Relaxed structures: amorphous Ta0.6Nd0.4O1.28N0.55 on 4H-SiC

The learned potential PET-MAD made the insulator by melting and quenching. DFT then relaxed each cell, the stacks only partly.

A periodic stack with two interfaces, and hydrogen caps where the channel is cut (C120H24N21Nd13O50Si120Ta20), relaxed in r2SCAN:
368
Lattice="9.2284 5.328 0 -9.2284 5.328 0 0 0 45.426" pbc="T T T"
Si -6.207 5.376 0.003
Si -1.608 7.974 0.013
Si -0.003 10.584 0.016
Si -4.616 7.965 0.07
Si 6.162 5.318 0.427
C -1.52 4.44 0.504
C 1.555 4.478 0.549
C 0.004 7.135 0.525
C -3.046 1.786 0.604
C 0.021 1.752 0.562
C -4.632 4.442 0.576
C 3.112 7.098 0.647
C 3.068 1.802 0.661
C 4.626 4.422 0.684
C -3.089 7.08 0.676
C -1.544 9.74 0.684
C 1.539 9.76 0.667
Si -1.525 4.442 2.443
Si -3.069 1.788 2.547
Si 0.01 1.776 2.478
Si 3.072 1.777 2.522
Si -7.687 4.439 2.52
Si -4.623 4.441 2.484
Si 1.533 4.453 2.463
Si -3.077 7.089 2.531
Si 0.001 7.101 2.461
Si 3.076 7.106 2.513
Si 4.608 4.432 2.579
Si -1.531 9.756 2.579
C -1.538 0.888 3.142
C 1.538 0.888 3.142
C -6.152 3.552 3.142
C -3.076 3.552 3.142
C 0 3.552 3.142
C 3.076 3.552 3.142
C 6.152 3.552 3.142
C -4.614 6.216 3.142
C -1.538 6.216 3.142
C 1.538 6.216 3.142
C 4.614 6.216 3.142
C 0 8.88 3.142
Si -1.538 0.888 5.036
Si 1.538 0.888 5.036
Si -6.152 3.552 5.036
Si -3.076 3.552 5.036
Si 0 3.552 5.036
Si 3.076 3.552 5.036
Si 6.152 3.552 5.036
Si -4.614 6.216 5.036
Si -1.538 6.216 5.036
Si 1.538 6.216 5.036
Si 4.614 6.216 5.036
Si 0 8.88 5.036
C -3.076 1.776 5.666
C 0 1.776 5.666
C 3.076 1.776 5.666
C -7.69 4.44 5.666
C -4.614 4.44 5.666
C -1.538 4.44 5.666
C 1.538 4.44 5.666
C 4.614 4.44 5.666
C 7.69 4.44 5.666
C -3.076 7.104 5.666
C 0 7.104 5.666
C 3.076 7.104 5.666
Si -3.076 1.776 7.554
Si 0 1.776 7.554
Si 3.076 1.776 7.554
Si -7.69 4.44 7.554
Si -4.614 4.44 7.554
Si -1.538 4.44 7.554
Si 1.538 4.44 7.554
Si 4.614 4.44 7.554
Si 7.69 4.44 7.554
Si -3.076 7.104 7.554
Si 0 7.104 7.554
Si 3.076 7.104 7.554
C 0 0 8.178
C -4.614 2.664 8.178
C -1.538 2.664 8.178
C 1.538 2.664 8.178
C 4.614 2.664 8.178
C -6.152 5.328 8.178
C -3.076 5.328 8.178
C 0 5.328 8.178
C 3.076 5.328 8.178
C 6.152 5.328 8.178
C -1.538 7.992 8.178
C 1.538 7.992 8.178
Si 0 0 10.071
Si -4.614 2.664 10.071
Si -1.538 2.664 10.071
Si 1.538 2.664 10.071
Si 4.614 2.664 10.071
Si -6.152 5.328 10.071
Si -3.076 5.328 10.071
Si 0 5.328 10.071
Si 3.076 5.328 10.071
Si 6.152 5.328 10.071
Si -1.538 7.992 10.071
Si 1.538 7.992 10.071
C -3.076 1.776 10.702
C 0 1.776 10.702
C 3.076 1.776 10.702
C -7.69 4.44 10.702
C -4.614 4.44 10.702
C -1.538 4.44 10.702
C 1.538 4.44 10.702
C 4.614 4.44 10.702
C 7.69 4.44 10.702
C -3.076 7.104 10.702
C 0 7.104 10.702
C 3.076 7.104 10.702
H -3.076 1.776 11.772
H 0 1.776 11.772
H 3.076 1.776 11.772
H -7.69 4.44 11.772
H -4.614 4.44 11.772
H -1.538 4.44 11.772
H 1.538 4.44 11.772
H 4.614 4.44 11.772
H 7.69 4.44 11.772
H -3.076 7.104 11.772
H 0 7.104 11.772
H 3.076 7.104 11.772
H -3.076 1.776 15.632
H 0 1.776 15.632
H 3.076 1.776 15.632
H -7.69 4.44 15.632
H -4.614 4.44 15.632
H -1.538 4.44 15.632
H 1.538 4.44 15.632
H 4.614 4.44 15.632
H 7.69 4.44 15.632
H -3.076 7.104 15.632
H 0 7.104 15.632
H 3.076 7.104 15.632
C -3.076 1.776 16.702
C 0 1.776 16.702
C 3.076 1.776 16.702
C -7.69 4.44 16.702
C -4.614 4.44 16.702
C -1.538 4.44 16.702
C 1.538 4.44 16.702
C 4.614 4.44 16.702
C 7.69 4.44 16.702
C -3.076 7.104 16.702
C 0 7.104 16.702
C 3.076 7.104 16.702
Si 0 0 17.333
Si -4.614 2.664 17.333
Si -1.538 2.664 17.333
Si 1.538 2.664 17.333
Si 4.614 2.664 17.333
Si -6.152 5.328 17.333
Si -3.076 5.328 17.333
Si 0 5.328 17.333
Si 3.076 5.328 17.333
Si 6.152 5.328 17.333
Si -1.538 7.992 17.333
Si 1.538 7.992 17.333
C 0 0 19.227
C -4.614 2.664 19.227
C -1.538 2.664 19.227
C 1.538 2.664 19.227
C 4.614 2.664 19.227
C -6.152 5.328 19.227
C -3.076 5.328 19.227
C 0 5.328 19.227
C 3.076 5.328 19.227
C 6.152 5.328 19.227
C -1.538 7.992 19.227
C 1.538 7.992 19.227
Si -3.076 1.776 19.85
Si 0 1.776 19.85
Si 3.076 1.776 19.85
Si -7.69 4.44 19.85
Si -4.614 4.44 19.85
Si -1.538 4.44 19.85
Si 1.538 4.44 19.85
Si 4.614 4.44 19.85
Si 7.69 4.44 19.85
Si -3.076 7.104 19.85
Si 0 7.104 19.85
Si 3.076 7.104 19.85
C -3.076 1.776 21.738
C 0 1.776 21.738
C 3.076 1.776 21.738
C -7.69 4.44 21.738
C -4.614 4.44 21.738
C -1.538 4.44 21.738
C 1.538 4.44 21.738
C 4.614 4.44 21.738
C 7.69 4.44 21.738
C -3.076 7.104 21.738
C 0 7.104 21.738
C 3.076 7.104 21.738
Si -1.538 0.888 22.369
Si 1.538 0.888 22.369
Si -6.152 3.552 22.369
Si -3.076 3.552 22.369
Si 0 3.552 22.369
Si 3.076 3.552 22.369
Si 6.152 3.552 22.369
Si -4.614 6.216 22.369
Si -1.538 6.216 22.369
Si 1.538 6.216 22.369
Si 4.614 6.216 22.369
Si 0 8.88 22.369
C -1.538 0.888 24.262
C 1.538 0.888 24.262
C -6.152 3.552 24.262
C -3.076 3.552 24.262
C 0 3.552 24.262
C 3.076 3.552 24.262
C 6.152 3.552 24.262
C -4.614 6.216 24.262
C -1.538 6.216 24.262
C 1.538 6.216 24.262
C 4.614 6.216 24.262
C 0 8.88 24.262
Si -0.005 1.766 24.846
Si -7.684 4.436 24.917
Si -4.623 4.443 24.924
Si -1.543 4.438 24.891
Si 1.54 4.446 24.885
Si 4.618 4.441 24.897
Si -6.146 7.103 24.871
Si -3.085 7.108 24.914
Si 0.002 7.102 24.901
Si 3.078 7.107 24.918
Si 6.145 7.101 24.901
Si -1.54 9.764 24.88
C -0.02 1.749 26.695
C 3.072 1.789 26.73
C -7.683 4.436 26.831
C -1.553 4.427 26.776
C 1.539 4.443 26.789
C 4.622 4.447 26.786
C -4.643 4.457 26.836
C -3.105 7.116 26.834
C 0.001 7.099 26.793
C 3.077 7.108 26.81
C 6.137 7.099 26.798
C -1.538 9.757 26.763
Si 1.51 2.631 27.25
Si -1.54 2.627 27.343
Si -3.097 5.321 27.432
Si -0.013 5.322 27.388
Si 3.095 5.336 27.407
Si 6.166 5.325 27.415
Si -1.535 7.981 27.39
Si 0 10.649 27.356
Si -4.621 2.677 27.488
Si 4.556 2.69 27.467
Si -6.178 5.384 27.463
Si 1.547 7.979 27.507
O 1.355 2.503 28.887
O -1.377 2.506 28.975
O 9.096 5.274 29.014
O -4.551 2.708 29.094
O 3.221 5.304 29.061
O -3.011 5.364 29.06
O -6.266 5.732 29.077
O 1.538 7.899 29.108
N 4.306 2.832 29.205
N 6.265 5.175 29.173
N -0.056 5.268 29.157
N -1.444 7.968 29.173
Ta -0.179 3.558 30.081
Ta -1.369 9.669 30.103
Ta 2.791 2.011 30.213
Ta -1.638 6.261 30.211
Ta 4.71 4.579 30.282
Nd 1.808 6.409 30.792
N 1.445 3.405 31.134
Nd -3.834 2.87 31.156
N -1.699 4.092 31.159
O 6.34 3.966 31.349
O 4.217 6.081 31.311
O -3.118 6.537 31.628
N -0.507 6.398 31.732
O 4.058 3.219 31.769
N -6.684 6.167 31.796
O -0.404 9.973 31.827
O 2.248 8.383 32.163
O -2.278 1.428 32.28
Ta -7.651 4.89 32.725
Ta -1.588 5.071 32.873
Ta -3.525 7.941 32.85
O 2.046 5.926 33.342
Nd 2.008 2.929 33.356
Ta 7.775 5.672 33.426
N -3.389 4.34 33.522
O 0.384 0.943 33.638
O 6.565 4.127 33.875
O -0.602 3.961 33.953
Ta 2.116 7.631 34.036
O -1.987 6.741 34.074
N -4.797 7.324 34.12
N -6.484 4.597 34.245
N 0.354 8.433 34.278
Ta -4.734 5.362 34.489
O 7.168 6.391 35.138
O 3.828 7.603 35.124
Ta -0.661 7.254 35.433
O 1.723 3.484 35.587
Nd -2.264 3.53 35.707
O 1.43 6.811 35.937
O -4.015 4.967 36.146
Nd 6.001 4.638 36.162
O -0.552 5.358 36.358
N -1.725 8.203 36.643
Ta 1.433 4.884 36.66
Ta 3.43 7.354 36.947
N 3.433 5.424 37.083
N -4.142 2.494 37.802
O 2.082 8.344 37.942
N 1.295 4.126 38.419
O 6.359 4.912 38.517
O -1.196 2.128 38.763
Nd -2.11 7.285 38.852
O -4.423 7.514 38.857
O -2.685 4.972 39.132
Nd 3.865 4.395 39.231
N 0.789 0.583 39.312
Ta -3.964 3.659 39.318
Ta 0.662 2.652 39.447
Ta 7.962 5.612 39.387
O -0.586 9.034 39.456
Ta 1.444 9.146 39.576
N -5.719 4.484 39.667
Ta -5.556 6.481 39.983
N 2.441 2.569 40.466
O 1.331 7.529 40.493
O -3.665 2.913 41.046
O 3.644 5.695 41.005
O -0.025 3.298 41.106
O 7.612 5.884 41.176
O -1.827 6.821 41.398
O 5.624 3.719 41.496
O -7.772 4.512 41.508
N -4.582 6.219 41.535
Nd -1.736 4.468 42.209
Nd 1.963 4.561 42.301
Nd 5.394 6.088 42.281
Nd 0.57 1.166 42.396
Nd -5.66 4.021 42.383
Ta -3.391 7.487 42.447
Nd 0.052 8.026 42.434
N 0.07 5.491 43.45
O -1.492 2.536 43.663
O 1.583 2.749 43.75
O -3.171 5.483 43.742
O 3.473 5.334 43.816
O -6.407 5.511 43.835
O 4.758 7.891 43.775
O -1.883 8.051 43.813
O 1.855 8.065 43.796
O 4.646 2.686 43.877
O -0.182 10.3 43.85
Si 0.027 5.376 45.171
Si -1.489 2.646 45.297
Si 1.566 2.693 45.385
Si -3.095 5.338 45.378
Si 3.14 5.351 45.412
Si 1.614 8.01 45.406
Si 4.621 7.982 45.398

A periodic stack with two interfaces, and hydrogen caps where the channel is cut (C120H24N21Nd13O50Si120Ta20), relaxed in r2SCAN:
368
Lattice="9.2284 5.328 0 -9.2284 5.328 0 0 0 45.6676" pbc="T T T"
Si 4.598 2.654 0.003
Si -6.161 5.319 0.022
Si -3.099 5.327 0.004
Si -0.023 5.344 -0.001
Si 9.188 5.343 0.013
Si 3.071 5.365 0.033
Si 1.502 8.036 0.017
Si -1.578 2.659 0.065
C -0.011 1.793 0.619
C 3.05 1.778 0.565
C -4.628 4.434 0.632
C -1.553 4.443 0.631
C 1.525 4.429 0.563
C 4.595 4.435 0.622
C 7.646 4.442 0.592
C -7.715 4.468 0.645
C -3.09 7.111 0.615
C -0.034 7.129 0.585
C 3.041 7.136 0.645
C 6.12 7.083 0.62
Si 0.006 1.781 2.509
Si 3.067 1.778 2.494
Si -7.693 4.444 2.522
Si -4.616 4.436 2.514
Si -1.539 4.44 2.517
Si 1.535 4.43 2.488
Si 4.616 4.437 2.512
Si 7.678 4.438 2.499
Si -3.075 7.107 2.506
Si -0.008 7.111 2.5
Si 3.069 7.113 2.52
Si 6.144 7.095 2.516
C -1.538 0.888 3.142
C 1.538 0.888 3.142
C -6.152 3.552 3.142
C -3.076 3.552 3.142
C 0 3.552 3.142
C 3.076 3.552 3.142
C 6.152 3.552 3.142
C -4.614 6.216 3.142
C -1.538 6.216 3.142
C 1.538 6.216 3.142
C 4.614 6.216 3.142
C 0 8.88 3.142
Si -1.538 0.888 5.036
Si 1.538 0.888 5.036
Si -6.152 3.552 5.036
Si -3.076 3.552 5.036
Si 0 3.552 5.036
Si 3.076 3.552 5.036
Si 6.152 3.552 5.036
Si -4.614 6.216 5.036
Si -1.538 6.216 5.036
Si 1.538 6.216 5.036
Si 4.614 6.216 5.036
Si 0 8.88 5.036
C -3.076 1.776 5.666
C 0 1.776 5.666
C 3.076 1.776 5.666
C -7.69 4.44 5.666
C -4.614 4.44 5.666
C -1.538 4.44 5.666
C 1.538 4.44 5.666
C 4.614 4.44 5.666
C 7.69 4.44 5.666
C -3.076 7.104 5.666
C 0 7.104 5.666
C 3.076 7.104 5.666
Si -3.076 1.776 7.554
Si 0 1.776 7.554
Si 3.076 1.776 7.554
Si -7.69 4.44 7.554
Si -4.614 4.44 7.554
Si -1.538 4.44 7.554
Si 1.538 4.44 7.554
Si 4.614 4.44 7.554
Si 7.69 4.44 7.554
Si -3.076 7.104 7.554
Si 0 7.104 7.554
Si 3.076 7.104 7.554
C 0 0 8.178
C -4.614 2.664 8.178
C -1.538 2.664 8.178
C 1.538 2.664 8.178
C 4.614 2.664 8.178
C -6.152 5.328 8.178
C -3.076 5.328 8.178
C 0 5.328 8.178
C 3.076 5.328 8.178
C 6.152 5.328 8.178
C -1.538 7.992 8.178
C 1.538 7.992 8.178
Si 0 0 10.071
Si -4.614 2.664 10.071
Si -1.538 2.664 10.071
Si 1.538 2.664 10.071
Si 4.614 2.664 10.071
Si -6.152 5.328 10.071
Si -3.076 5.328 10.071
Si 0 5.328 10.071
Si 3.076 5.328 10.071
Si 6.152 5.328 10.071
Si -1.538 7.992 10.071
Si 1.538 7.992 10.071
C -3.076 1.776 10.702
C 0 1.776 10.702
C 3.076 1.776 10.702
C -7.69 4.44 10.702
C -4.614 4.44 10.702
C -1.538 4.44 10.702
C 1.538 4.44 10.702
C 4.614 4.44 10.702
C 7.69 4.44 10.702
C -3.076 7.104 10.702
C 0 7.104 10.702
C 3.076 7.104 10.702
H -3.076 1.776 11.772
H 0 1.776 11.772
H 3.076 1.776 11.772
H -7.69 4.44 11.772
H -4.614 4.44 11.772
H -1.538 4.44 11.772
H 1.538 4.44 11.772
H 4.614 4.44 11.772
H 7.69 4.44 11.772
H -3.076 7.104 11.772
H 0 7.104 11.772
H 3.076 7.104 11.772
H -3.076 1.776 15.632
H 0 1.776 15.632
H 3.076 1.776 15.632
H -7.69 4.44 15.632
H -4.614 4.44 15.632
H -1.538 4.44 15.632
H 1.538 4.44 15.632
H 4.614 4.44 15.632
H 7.69 4.44 15.632
H -3.076 7.104 15.632
H 0 7.104 15.632
H 3.076 7.104 15.632
C -3.076 1.776 16.702
C 0 1.776 16.702
C 3.076 1.776 16.702
C -7.69 4.44 16.702
C -4.614 4.44 16.702
C -1.538 4.44 16.702
C 1.538 4.44 16.702
C 4.614 4.44 16.702
C 7.69 4.44 16.702
C -3.076 7.104 16.702
C 0 7.104 16.702
C 3.076 7.104 16.702
Si 0 0 17.333
Si -4.614 2.664 17.333
Si -1.538 2.664 17.333
Si 1.538 2.664 17.333
Si 4.614 2.664 17.333
Si -6.152 5.328 17.333
Si -3.076 5.328 17.333
Si 0 5.328 17.333
Si 3.076 5.328 17.333
Si 6.152 5.328 17.333
Si -1.538 7.992 17.333
Si 1.538 7.992 17.333
C 0 0 19.227
C -4.614 2.664 19.227
C -1.538 2.664 19.227
C 1.538 2.664 19.227
C 4.614 2.664 19.227
C -6.152 5.328 19.227
C -3.076 5.328 19.227
C 0 5.328 19.227
C 3.076 5.328 19.227
C 6.152 5.328 19.227
C -1.538 7.992 19.227
C 1.538 7.992 19.227
Si -3.076 1.776 19.85
Si 0 1.776 19.85
Si 3.076 1.776 19.85
Si -7.69 4.44 19.85
Si -4.614 4.44 19.85
Si -1.538 4.44 19.85
Si 1.538 4.44 19.85
Si 4.614 4.44 19.85
Si 7.69 4.44 19.85
Si -3.076 7.104 19.85
Si 0 7.104 19.85
Si 3.076 7.104 19.85
C -3.076 1.776 21.738
C 0 1.776 21.738
C 3.076 1.776 21.738
C -7.69 4.44 21.738
C -4.614 4.44 21.738
C -1.538 4.44 21.738
C 1.538 4.44 21.738
C 4.614 4.44 21.738
C 7.69 4.44 21.738
C -3.076 7.104 21.738
C 0 7.104 21.738
C 3.076 7.104 21.738
Si -1.538 0.888 22.369
Si 1.538 0.888 22.369
Si -6.152 3.552 22.369
Si -3.076 3.552 22.369
Si 0 3.552 22.369
Si 3.076 3.552 22.369
Si 6.152 3.552 22.369
Si -4.614 6.216 22.369
Si -1.538 6.216 22.369
Si 1.538 6.216 22.369
Si 4.614 6.216 22.369
Si 0 8.88 22.369
C -1.538 0.888 24.262
C 1.538 0.888 24.262
C -6.152 3.552 24.262
C -3.076 3.552 24.262
C 0 3.552 24.262
C 3.076 3.552 24.262
C 6.152 3.552 24.262
C -4.614 6.216 24.262
C -1.538 6.216 24.262
C 1.538 6.216 24.262
C 4.614 6.216 24.262
C 0 8.88 24.262
Si 0.007 1.777 24.905
Si 3.072 1.775 24.88
Si -4.614 4.436 24.884
Si -1.53 4.434 24.906
Si 1.54 4.442 24.915
Si 4.622 4.438 24.906
Si -3.069 7.101 24.904
Si 0.006 7.104 24.893
Si 3.081 7.106 24.889
Si 6.148 7.093 24.899
Si -1.53 9.767 24.901
Si 1.541 9.765 24.893
C 0.031 1.783 26.796
C -7.661 4.428 26.787
C -4.601 4.431 26.774
C -1.51 4.419 26.81
C 4.643 4.421 26.814
C 1.56 4.452 26.846
C -6.154 7.099 26.751
C -3.045 7.089 26.813
C 0.031 7.1 26.775
C 3.105 7.106 26.767
C 6.15 7.071 26.785
C -1.497 9.761 26.796
Si -1.54 2.62 27.433
Si -4.589 2.653 27.41
Si 1.561 2.67 27.44
Si -9.177 5.334 27.425
Si -6.131 5.336 27.352
Si -3.055 5.292 27.39
Si 0.006 5.341 27.441
Si 3.125 5.346 27.407
Si 6.192 5.291 27.442
Si -4.617 7.953 27.417
Si -1.489 7.981 27.405
Si 1.575 7.976 27.434
O -3.107 5.108 29.021
O -6.165 5.4 29.042
O 3.234 5.543 29.046
N -1.677 2.36 29.096
O -4.638 2.7 29.082
O 1.662 2.68 29.105
O 6.357 5.146 29.106
O -0.054 5.532 29.089
N -4.754 7.843 29.099
O -1.39 7.934 29.073
N -9.088 5.355 29.175
N 1.622 7.948 29.167
Ta -1.375 0.87 30.096
Ta 3.024 2.002 30.265
Ta -7.563 4.565 30.333
Ta 3.164 6.944 30.334
Ta -0.02 7.003 30.325
Ta -3.977 4.334 30.519
Nd -3.175 8.512 30.617
O -5.794 3.542 31.055
O 0.356 8.829 31.238
O -4.138 6.053 31.296
O 1.583 6.388 31.259
O -0.599 1.925 31.525
N -7.181 5.986 31.495
O 4.444 6.233 31.567
O 3.584 2.966 31.749
N -1.463 6.971 31.698
N -2.661 3.938 31.817
N 7.012 5.063 31.903
Ta -1.214 2.928 32.955
Ta -2.626 5.863 32.955
Ta 5.68 5.851 33.05
Nd -0.573 8.847 33.279
Nd 2.726 1.604 33.716
O 1.743 8.937 33.735
O 0.478 2.71 33.798
O -2.315 1.778 33.902
O -1.399 4.682 33.944
O -4.277 5.755 33.914
O 4.138 6.872 34.235
N 5.455 4.47 34.353
N -2.07 7.278 34.387
O 2.891 3.586 34.904
Ta 2.581 8.02 35.118
Ta 3.69 5.234 35.329
N 1.98 6.173 35.487
Nd 0.618 4.192 35.604
Ta -3.073 8.318 35.634
O -5.342 3.569 36.145
Nd -3.448 4.841 36.124
O 1.037 8.627 36.232
O 1.691 1.361 36.437
N -4.026 7.073 36.664
O -1.345 4.174 36.767
O 4.378 5.239 37.031
N -1.899 8.938 37.064
Ta -0.187 8.403 37.618
N 1.503 3.786 37.926
Ta 1.54 1.935 38.168
N -0.513 6.744 38.643
O -0.283 1.804 38.776
Nd -3.253 7.286 38.835
Nd -0.765 4.194 38.892
O -3.218 4.754 38.853
Nd 3.371 4.896 39.049
N 2.565 7.346 39.124
O 0.13 9.33 39.212
O 5.563 4.104 39.357
O 2.919 1.76 39.62
Nd 7.386 5.477 39.714
Nd -4.713 3.246 39.783
Ta 0.93 7.132 39.987
O 1.172 5.29 40.38
N 5.752 6.926 41.047
O -0.257 0.68 41.521
O -3.591 7.172 41.59
O -5.018 4.507 41.657
O -1.892 9.452 41.695
O -0.502 3.598 41.809
O -7.565 4.406 41.821
O 0.042 7.524 41.759
N 4.265 4.452 41.875
Nd -5.936 6.578 41.912
O 3.065 7.17 41.886
Nd -1.709 5.794 42.497
Ta 4.751 6.34 42.531
Ta -0.092 9.461 42.541
Ta 5.718 3.484 42.605
Nd 1.673 4.789 42.592
Ta -0.277 2.024 42.891
Ta 3.126 8.838 42.958
N 1.414 2.566 43.715
O 5.955 5.262 43.918
N 4.54 7.921 43.931
O -1.651 8.083 43.907
O -6.123 5.206 44.035
O -0.031 5.404 44.029
N 9.088 5.386 43.978
O -4.593 7.965 44.015
O 1.487 8.26 44.02
O -1.632 2.56 44.088
O -3.077 5.334 44.063
O 3.145 5.493 44.095
Si 1.513 2.644 45.528
Si 6.106 5.32 45.622
Si -1.582 8.009 45.594
Si 4.598 7.985 45.661
